Relaxed structures: amorphous Ni50B33Ti17

A learned potential made each cell by melting and quenching, and DFT then relaxed it at 0 K.

A cell of the glass, with its volume free (B32Ni49Ti17), relaxed in r2SCAN:
98
Lattice="9.8927 0 0 0 9.8927 0 0 0 9.8927" pbc="T T T"
B 9.527 4.019 0.144
B 6.467 8.551 0.121
Ti 7.415 2.36 0.534
Ni 3.806 1.075 0.57
B 9.795 7.682 0.625
Ti 0.865 2.012 0.655
Ni 3.934 5.435 0.845
Ti 4.123 8.508 1.007
Ni 1.361 4.444 1.221
Ni 6.036 4.209 1.535
Ti 6.411 6.638 1.536
Ni 0.76 9.267 1.488
B 2.411 0.351 1.616
Ni 9.088 5.923 1.604
Ni 6.707 9.581 1.81
Ti 1.761 6.878 1.988
Ni 5.447 1.846 2.081
Ti 3.216 2.748 2.077
Ni 8.949 0.914 2.166
Ni 9.111 3.612 2.287
B 4.154 6.7 2.461
Ti 8.696 8.206 2.692
B 7.25 1.424 2.844
B 7.623 5.095 2.865
Ni 1.308 1.217 2.994
B 1.155 3.299 3.043
Ni 3.756 0.136 3.138
B 0.798 5.102 3.062
Ni 2.942 4.831 3.229
B 3.377 8.023 3.232
Ni 6.952 3.284 3.425
B 4.84 3.522 3.384
B 5.759 0.527 3.577
Ni 5.488 5.399 3.564
B 7.217 6.607 3.746
Ti 5.569 8.126 3.79
Ni 1.654 8.859 3.773
Ni 9.169 6.132 3.932
B 9.727 9.891 4.031
Ni 7.668 9.888 4.138
B 3.761 6.534 4.163
Ti 9.244 2.187 4.432
Ni 4.643 1.904 4.534
Ni 1.602 6.499 4.599
Ni 2.176 2.477 4.75
Ni 0.341 4.21 4.791
B 5.745 3.581 4.982
B 0.995 0.643 5.18
Ni 9.681 8.118 5.216
Ti 7.623 4.848 5.333
Ni 3.897 4.116 5.394
Ni 7.054 2.143 5.546
Ni 3.453 8.066 5.525
Ni 7.217 7.68 5.553
Ni 5.808 0.042 5.655
B 3.163 5.98 5.737
B 1.57 8.806 5.732
Ni 5.143 6.319 5.78
B 9.854 6.025 5.88
Ti 8.575 0.19 6.44
B 5.669 4.481 6.415
Ni 1.764 4.778 6.423
Ti 2.899 0.525 6.492
B 5.325 8.192 6.526
B 2.677 3.008 6.644
Ni 0.705 2.273 6.672
B 8.481 2.753 6.734
Ti 4.96 2.285 7.06
Ni 9.199 4.638 7.253
Ni 8.936 7.205 7.261
Ti 1.719 6.979 7.364
Ni 0.637 9.293 7.449
B 5.21 0.018 7.533
Ti 6.817 6.11 7.665
Ni 7.117 1.283 7.848
Ni 6.843 3.672 7.887
Ni 6.787 8.699 7.919
Ti 3.933 4.893 7.979
Ni 3.88 8.398 8.06
B 0.653 1.214 8.367
B 3.95 0.568 8.543
Ni 2.813 2.267 8.452
Ni 9.065 2.546 8.636
Ni 1.227 3.968 8.673
B 9.868 7.935 8.767
B 3.418 6.792 9.192
Ni 2.058 0.128 9.27
Ni 0.192 5.978 9.331
Ni 5.424 6.887 9.29
Ni 5.802 0.45 9.532
B 5.818 4.848 9.522
B 2.224 5.574 9.476
Ni 4.851 3.108 9.639
Ni 8.002 7.365 9.637
Ti 8.855 9.815 9.591
Ni 1.792 7.822 9.668
Ni 7.815 4.917 9.762
B 2.871 3.811 9.851

A cell of the glass, with its volume free (B34Ni51Ti17), relaxed in r2SCAN:
102
Lattice="10.0179 0 0 0 10.0179 0 0 0 10.0179" pbc="T T T"
Ni 1.151 1.903 0.029
Ti 8.053 4.04 0.127
Ni 5.412 4.167 0.219
Ni 0.758 4.473 0.328
Ni 1.569 6.979 0.571
B 6.816 7.431 0.595
Ti 6.493 1.063 0.766
B 0.266 8.445 0.91
Ni 3.179 5.171 1.031
Ni 4.98 6.735 1.136
B 2.863 0.782 1.291
Ni 4.441 2.279 1.341
B 9.907 2.768 1.313
Ni 8.469 8.186 1.431
Ni 7.085 5.749 1.528
Ti 4.158 8.84 1.539
B 6.503 3.419 1.758
Ti 9.589 0.455 1.963
Ni 9.487 6.001 1.957
B 1.43 5.485 2.108
Ni 8.113 2.322 2.18
Ti 2.197 3.058 2.244
Ni 1.777 9.302 2.154
B 0.082 4.187 2.306
Ni 6.403 8.733 2.27
Ni 2.859 7.059 2.737
Ti 4.97 4.661 2.783
B 7.253 0.505 2.945
B 2.822 5.119 3.043
B 8.042 7.037 3.042
Ni 3.497 0.86 3.141
B 5.502 0.167 3.279
Ni 5.986 2.202 3.309
Ti 0.421 7.776 3.318
Ti 7.884 4.557 3.431
B 1.453 0.828 3.454
Ni 0.095 2.602 3.57
Ni 6.154 6.745 3.636
Ni 8.364 9.01 3.727
B 4.084 2.632 3.784
Ni 4.483 8.555 4.06
B 3.196 3.997 4.264
Ti 1.061 4.94 4.416
B 2.619 7.481 4.617
Ni 3.928 5.976 4.727
Ni 2.277 9.428 4.695
Ni 0.038 0.467 4.825
Ti 7.999 1.82 4.85
Ni 8.6 6.828 4.996
Ni 4.879 0.888 5.108
Ti 2.28 2.086 5.339
Ti 6.696 9.142 5.376
Ni 8.885 4.335 5.507
Ni 6.447 5.386 5.525
B 5.349 7.13 5.466
B 9.337 8.679 5.485
B 0.186 2.95 5.585
Ti 4.94 3.511 5.724
Ni 0.976 7.42 5.666
B 7.217 3.604 6.213
Ni 2.707 4.606 6.305
Ni 3.644 8.012 6.308
B 3.365 0.09 6.352
B 0.116 1.646 6.646
Ni 8.583 0.276 6.838
Ni 6.536 1.705 6.85
B 4.271 1.589 6.852
Ti 1.072 9.585 6.913
Ni 0.422 5.637 6.965
Ni 6.372 7.53 7.142
Ni 4.667 5.89 7.2
Ni 9.038 7.892 7.339
B 3.391 3.015 7.37
Ti 8.004 5.658 7.387
Ni 5.181 9.811 7.457
Ni 8.638 2.971 7.567
Ti 1.085 3.412 7.837
B 7.401 9.043 7.811
B 3.199 9.16 7.932
Ni 2.599 1.244 8.005
Ni 6.367 4.002 7.952
Ni 1.802 7.598 8.022
B 4.391 4.242 8.246
B 0.159 1.161 8.344
Ni 2.599 5.537 8.545
B 7.318 0.59 8.575
Ni 4.971 2.188 8.739
B 9.539 4.816 8.724
B 7.065 2.305 8.796
B 0.661 6.088 8.946
Ni 4.176 7.718 8.945
Ni 6.304 6.208 9.173
B 0.252 7.858 9.205
Ni 9.055 9.44 9.256
B 4.356 5.739 9.404
Ni 3.008 3.457 9.468
Ni 6.381 8.921 9.504
Ni 4.206 0.069 9.611
Ni 8.738 6.582 9.629
Ti 1.718 9.585 9.699
Ni 8.794 1.738 9.81
B 3.148 1.655 9.935

A cell of the glass, with its volume free (B32Ni49Ti17), relaxed in r2SCAN:
98
Lattice="9.8906 0 0 0 9.8906 0 0 0 9.8906" pbc="T T T"
Ni 3.477 3.982 0.15
Ni 4.51 8.16 0.23
Ni 0.263 0.218 0.409
Ni 5.196 2.148 0.431
Ti 9.274 4.537 0.661
B 1.649 4.542 0.848
Ni 5.352 5.887 0.753
B 9.208 1.911 0.92
Ni 7.81 0.36 1.131
B 7.453 5.955 1.148
Ni 6.765 4.14 1.156
Ni 1.109 2.649 1.312
Ti 6.848 8.124 1.252
Ti 3.134 6.298 1.467
B 4.815 3.886 1.552
B 0.927 5.825 1.733
Ni 1.149 7.907 1.705
B 3.147 8.556 1.702
B 9.157 8.831 1.871
Ti 4.776 0.288 1.979
Ni 2.059 0.277 2.129
Ni 9.046 6.664 2.118
Ni 3.521 2.409 2.255
Ni 8.155 2.684 2.324
Ni 4.703 7.65 2.645
B 7.952 4.83 2.707
Ni 9.666 0.9 2.833
Ni 2.211 4.403 2.84
Ni 5.834 2.755 2.921
Ni 6.738 6.417 3.002
B 1.701 1.962 3.137
Ni 4.777 5.028 3.192
B 0.344 8.811 3.338
Ni 7.045 0.531 3.4
B 6.268 8.484 3.594
Ti 0.089 3.602 3.762
Ni 8.284 8.276 3.813
B 3.099 0.957 3.851
B 3.476 6.344 4.011
Ti 1.12 6.384 4.014
B 4.581 1.864 4.068
Ti 2.769 8.532 4.069
B 8.42 1.787 4.192
Ni 7.605 3.618 4.422
Ni 8.648 5.878 4.381
Ni 4.894 9.799 4.512
Ni 2.573 2.8 4.75
B 2.982 4.733 4.763
Ti 1.089 0.661 5.042
Ni 5.158 7.43 4.994
B 0.155 8.34 5.039
Ni 4.925 3.506 5.197
Ni 6.455 5.446 5.155
B 6.667 9.104 5.2
B 4.488 5.531 5.31
Ni 8.558 0.115 5.472
Ni 6.49 1.629 5.547
B 9.13 4.698 5.822
Ni 9.244 2.586 5.928
B 1.617 8.13 6.004
Ni 2.78 6.396 6.088
Ni 1.164 4.294 6.153
Ti 3.914 1.251 6.334
Ni 0.22 6.574 6.314
Ti 7.679 7.372 6.443
B 6.902 9.672 6.835
Ti 7.206 3.972 6.871
B 9.638 0.909 7.024
B 7.944 1.481 6.999
B 5.308 2.842 7.048
Ni 1.581 2.057 7.109
Ni 5.343 5.981 7.109
Ti 3.422 4.05 7.225
Ti 4.324 8.216 7.192
Ni 0.078 8.783 7.178
Ni 2.354 9.582 7.255
B 1.534 5.618 7.638
B 1.726 7.391 7.678
Ni 6.226 1.314 7.976
Ni 9.254 5.052 7.959
B 0.706 0.444 8.372
B 4.458 2.367 8.449
Ni 8.331 0.129 8.493
Ti 9.52 2.536 8.556
Ni 6.4 8.572 8.552
Ni 3.407 6.242 8.653
Ni 1.444 4.034 8.822
Ni 5.632 4.064 8.755
Ni 4.313 0.27 8.853
Ni 7.215 6.144 8.944
B 5.354 6.841 8.899
B 7.634 4.215 9.096
Ti 9.139 7.694 9.441
Ti 2.523 1.667 9.469
Ni 1.175 6.319 9.54
Ti 2.181 8.723 9.522
Ni 7.532 2.322 9.741
B 6.188 0.311 9.811

A cell of the glass, with its volume free (B34Ni51Ti17), relaxed in r2SCAN:
102
Lattice="10.0082 0 0 0 10.0082 0 0 0 10.0082" pbc="T T T"
Ni 7.267 8.066 0.029
B 9.243 9.62 0.029
Ni 4.656 2.573 0.396
Ni 3.321 8.002 0.609
Ni 3.518 0.365 0.847
Ti 2.05 5.957 0.769
B 2.721 3.631 0.91
Ni 9.217 5.057 0.953
Ni 9.449 7.74 0.988
Ni 0.901 0.404 1.162
B 9.609 2.884 1.161
Ni 4.54 4.78 1.197
Ti 6.154 0.72 1.265
Ni 8.547 1.02 1.465
Ti 6.891 5.959 1.526
B 4.399 6.673 1.549
Ni 5.41 8.499 1.743
B 6.061 3.078 1.829
B 7.525 8.251 2.065
Ni 0.927 4.122 2.209
Ni 1.578 8.038 2.203
B 3.407 9.023 2.248
Ni 2.55 2.157 2.288
Ni 7.982 3.369 2.39
B 4.551 2.432 2.485
B 0.366 6.136 2.513
B 2.095 0.132 2.731
B 8.815 5.17 2.832
B 5.105 6.016 2.961
Ni 0.065 2.062 3.092
Ti 9.811 9.505 3.24
Ni 5.533 4.155 3.328
Ti 2.963 4.928 3.315
Ni 8.672 7.138 3.275
Ni 7.197 9.753 3.254
Ni 4.134 0.482 3.362
Ni 3.705 7.487 3.434
B 8.227 1.426 3.689
Ni 6.153 1.896 3.695
Ni 6.299 7.465 3.719
B 1.637 3.162 3.769
B 1.97 8.906 4.098
Ni 0.84 7.147 4.239
Ni 7.421 5.296 4.263
Ni 3.788 2.806 4.432
Ti 0.115 4.685 4.672
Ti 1.93 1.148 4.822
Ni 8.2 3.111 4.843
Ni 4.862 5.806 4.921
Ni 5.65 9.434 5.054
B 4.771 1.222 5.229
B 4.721 7.785 5.15
Ni 9.565 1.098 5.304
B 9.002 6.936 5.295
Ni 8.179 8.747 5.258
B 2.09 3.664 5.376
Ni 7.194 1.055 5.626
Ni 3.331 9.221 5.6
B 3.613 4.441 5.744
Ti 2.641 6.661 5.729
Ti 5.962 3.503 5.763
Ti 6.729 6.844 6.115
Ti 0.655 8.89 6.149
B 0.337 6.486 6.221
B 0.952 2.782 6.396
Ni 8.519 5.23 6.52
B 8.577 9.967 6.822
Ni 5.232 0.965 7.128
Ti 3.218 2.555 7.113
Ti 8.567 2.322 7.243
Ni 4.615 7.754 7.161
Ni 6.747 9.167 7.201
Ni 4.645 5.236 7.29
B 2.553 8.245 7.317
Ni 0.992 1.016 7.395
Ti 1.395 4.816 7.363
B 1.156 7.209 7.534
B 7.238 4.168 7.653
Ni 3.083 0.059 7.936
Ti 8.819 7.773 7.866
B 0.857 2.815 8.173
Ni 5.572 3.147 8.165
B 6.28 7.686 8.331
B 9.514 9.969 8.27
Ni 2.804 6.555 8.51
Ni 7.002 5.823 8.635
Ni 8.992 4.331 8.67
B 3.605 8.349 8.779
B 4.205 1.246 8.99
B 5.936 1.408 9.035
Ni 7.657 0.454 9.09
Ni 3.354 4.23 9.094
Ni 0.38 6.279 9.137
Ti 1.276 8.856 9.238
Ni 5.256 9.393 9.211
B 5.318 4.754 9.297
Ni 9.701 1.757 9.482
Ni 2.337 1.959 9.475
Ni 5.005 6.724 9.572
Ni 0.991 3.857 9.834
B 8.509 6.381 9.76
Ti 7.34 3.122 9.936

A cell of the glass, with its volume free (B32Ni49Ti17), relaxed in r2SCAN:
98
Lattice="9.9112 0 0 0 9.9112 0 0 0 9.9112" pbc="T T T"
Ni 9.538 9.137 0.124
Ni 1.643 0.612 0.199
Ti 9.405 1.812 0.238
Ni 3.309 4.012 0.327
Ni 5.721 9.696 0.308
B 2.744 5.986 0.44
Ni 1.127 7.197 0.372
B 9.045 7.101 0.496
B 5.541 3.538 0.576
Ti 4.117 1.639 0.798
Ni 8.21 3.574 0.964
Ni 6.49 5.141 1.421
Ti 5.307 7.612 1.435
Ni 1.591 2.781 1.587
B 3.8 9.377 1.633
B 0.155 0.27 1.747
Ni 9.164 5.566 1.682
Ni 4.187 5.536 1.834
Ni 2.953 7.456 1.869
Ni 7.584 7.199 2.132
B 0.062 3.85 2.159
Ni 1.722 5.32 2.202
Ni 1.855 9.336 2.196
Ti 7.854 9.619 2.302
Ni 4.865 3.475 2.449
Ti 6.794 2.313 2.479
Ni 5.41 0.133 2.621
B 3.478 0.771 2.789
Ni 9.448 1.927 2.777
B 3.111 2.534 2.813
Ti 0.133 7.639 2.835
B 0.089 0.027 3.449
B 3.363 6.329 3.446
B 6.252 8.301 3.468
B 0.116 5.375 3.566
B 8.443 6.078 3.649
Ni 1.767 1.169 3.676
Ni 8.498 4.025 3.724
Ti 5.824 5.987 3.747
Ni 3.487 4.353 4.101
B 7.787 7.615 4.066
Ti 3.806 8.746 4.139
Ti 1.265 3.434 4.225
Ni 7.899 1.769 4.625
Ti 4.384 1.951 4.602
Ni 6.253 3.633 4.6
Ni 1.693 6.107 4.586
Ni 6.21 0.271 4.739
Ni 1.289 8.818 4.662
Ni 8.706 9.266 4.858
Ni 3.969 6.58 5.329
Ni 7.504 5.664 5.471
Ti 6.298 8.137 5.741
B 2.871 3.224 5.846
B 7.91 3.543 5.751
Ti 9.548 7.103 5.783
Ni 9.633 4.602 5.903
Ti 2.01 1.046 6.016
Ni 9.469 2.181 6.192
B 7.664 0.225 6.255
Ni 4.647 4.107 6.336
B 2.258 6.594 6.384
B 5.582 5.922 6.455
Ni 4.465 0.189 6.598
B 1.203 3.367 6.562
B 3.997 2.237 6.814
B 1.368 5.18 6.836
Ni 2.539 8.471 6.76
Ti 6.447 2.038 6.858
Ni 0.238 9.309 7.014
B 3.783 5.716 7.126
B 8.25 8.68 7.129
Ni 6.769 4.514 7.397
Ni 4.61 7.555 7.425
B 8.619 5.531 7.472
Ni 7.078 6.952 7.629
Ni 2.679 3.853 7.864
Ni 8.505 0.812 8.025
Ni 6.455 9.421 7.961
Ni 0.859 1.982 8.141
Ni 8.663 3.378 8.25
B 1.748 9.892 8.162
Ni 9.429 7.281 8.333
Ni 3.16 1.326 8.375
Ni 2.329 6.341 8.373
B 1.261 8.252 8.506
B 5.091 0.918 8.569
Ni 4.947 3.022 8.599
Ti 5.019 5.588 9.136
B 5.617 7.846 9.071
B 6.825 3.879 9.318
Ti 3.471 8.762 9.278
Ni 8.048 5.549 9.394
B 2.084 2.578 9.586
Ti 0.702 4.627 9.596
B 7.713 0.069 9.71
Ni 6.792 1.864 9.7
Ni 7.408 7.999 9.825

A cell of the glass, with its volume free (B34Ni51Ti17), relaxed in r2SCAN:
102
Lattice="10.0035 0 0 0 10.0035 0 0 0 10.0035" pbc="T T T"
B 9.985 2.648 0.247
Ni 2.8 9.065 0.169
Ni 8.655 1.176 0.282
B 6.871 9.72 0.329
B 4.273 7.705 0.492
Ti 7.779 3.872 0.564
B 9.819 7.293 0.644
B 2.687 0.936 0.672
Ni 6.381 1.534 0.969
Ni 5.279 4.698 1.096
Ni 2.742 4.642 1.231
B 3.856 6.218 1.177
Ti 0.441 9.752 1.218
Ni 1.623 2.483 1.28
Ni 7.904 6.511 1.301
Ti 0.421 4.909 1.352
Ni 5.134 9.321 1.55
Ni 1.486 7.475 1.68
Ni 5.663 6.969 1.87
Ti 4.124 2.308 2.05
Ni 7.628 9.324 2.057
Ni 9.389 2.563 2.212
Ni 2.854 9.932 2.39
B 7.702 1.62 2.463
B 6.659 5.258 2.455
Ni 6.38 3.272 2.634
Ni 3.591 7.655 2.842
B 2.186 3.766 2.945
Ni 8.595 4.861 2.986
Ti 9.279 7.526 3.107
B 6.165 8.448 3.148
Ti 4.241 5.108 3.323
Ni 6.178 0.829 3.479
Ti 1.418 1.65 3.538
Ni 0.988 5.647 3.523
B 4.59 9.434 3.537
Ni 8.947 0.584 3.632
B 0.177 3.736 3.631
B 1.816 7.418 3.666
Ni 0.922 9.211 3.697
Ni 7.101 6.631 3.84
B 3.286 3.064 4.166
B 6.701 4.665 4.162
Ni 3.765 1.083 4.321
Ni 7.837 2.858 4.377
Ni 5.09 7.784 4.774
Ni 7.308 8.83 4.756
Ti 5.412 2.768 4.936
Ni 1.708 3.983 5.036
Ni 2.922 6.322 4.976
B 5.336 0.005 5.203
B 0.303 0.478 5.213
Ti 2.884 8.904 5.198
B 9.365 9.018 5.17
Ni 9.859 2.463 5.354
Ni 0.699 7.4 5.372
B 8.653 7.411 5.396
Ti 9.181 4.989 5.47
B 3.635 4.192 5.566
Ni 5.167 5.481 5.646
Ti 7.964 0.815 5.941
B 6.86 4.436 5.891
Ti 1.989 1.611 6.31
Ni 7.141 6.601 6.288
B 4.088 0.557 6.366
B 7.284 2.919 6.605
B 0.737 3.689 6.817
Ni 5.808 1.279 6.965
Ni 1.592 5.647 6.965
Ni 0.536 9.534 6.956
B 3.672 5.383 7.121
Ni 3.592 7.31 7.059
Ti 5.729 8.649 7.054
B 1.568 7.757 7.239
Ni 8.286 8.641 7.171
Ni 9.51 6.737 7.318
Ni 2.73 3.593 7.388
Ti 5.154 3.592 7.436
B 3.772 1.683 7.612
Ni 2.92 9.549 7.734
Ni 7.661 4.721 7.779
B 9.797 4.779 7.752
Ti 9.23 2.394 7.979
Ni 5.476 6.171 8.106
B 7.464 7.06 8.224
Ni 7.331 0.266 8.502
B 9.385 9.911 8.627
Ni 6.884 2.546 8.748
B 4.213 8.206 8.799
Ni 1.043 3.93 9.117
Ni 0.724 8.317 9.074
Ni 1.072 1.049 9.219
B 6.056 4.494 9.23
Ni 3.903 4.717 9.222
Ti 4.846 0.546 9.286
Ti 2.504 6.612 9.254
Ni 9.158 5.81 9.418
Ni 3.296 2.406 9.452
B 7.033 5.904 9.501
Ni 6.128 8.052 9.573
Ni 8.465 8.493 9.779
B 5.288 3.017 9.988
